Relaxed point defects in Hf2Sn (Pnma)

Each is one defect in a periodic cell, named by the atoms that it adds and removes. Nearby atoms may have rearranged, and its site needn't be the most stable one. Unless it was free, the lattice is the bulk crystal's, which may come from another functional.

One interstitial O atom (Hf32OSn16), relaxed in r2SCAN with the lattice free:
49
Lattice="5.9502 0 9.2032 5.8971 0 -9.1685 -5.9237 9.5379 -0.0173" pbc="T T T"
Hf 3.52 5.952 -6.499
Hf 3.635 1.204 -6.382
Sn 1.945 3.567 -5.781
Sn 1.945 8.337 -5.781
Hf 5.026 3.663 -4.937
Hf -0.901 8.344 -4.916
Hf 0.864 5.952 -4.258
Hf 6.771 1.205 -4.231
Sn 3.94 1.213 -3.365
Sn 3.871 5.952 -3.191
Hf 2.239 3.55 -2.755
Hf 2.239 8.354 -2.755
Hf -0.702 3.558 -1.845
Hf 5.231 3.596 -1.833
Hf -0.702 8.346 -1.845
Hf 5.231 8.308 -1.833
Sn 0.958 1.167 -1.193
Sn 6.882 1.199 -1.175
Sn 0.966 5.952 -1.23
Sn 6.914 5.952 -1.142
Hf -2.08 5.952 -0.353
Hf 3.822 1.195 -0.327
Hf 9.745 1.171 -0.31
Hf 3.792 5.952 -0.231
Hf -3.845 8.339 0.349
Hf 2.06 3.537 0.359
Hf 8.003 3.565 0.384
Hf 2.06 8.367 0.359
Sn -0.987 3.542 1.164
Sn 4.932 3.549 1.234
Sn -0.987 8.362 1.164
Sn 4.932 8.355 1.234
Hf 0.769 5.952 1.755
Hf 0.695 1.179 1.864
Hf 6.618 1.187 1.881
Hf 6.56 5.952 1.853
Hf 3.661 1.162 2.804
Hf 3.653 5.952 2.807
Sn 2.015 3.547 3.41
Sn 2.015 8.357 3.41
O -0.458 5.952 3.491
Hf -0.871 8.241 4.232
Hf 5.049 3.56 4.287
Hf 6.798 1.162 4.955
Hf 0.953 5.952 5.038
Sn 3.967 1.153 5.821
Sn 3.967 5.952 5.829
Hf 2.304 3.539 6.462
Hf 2.304 8.365 6.462
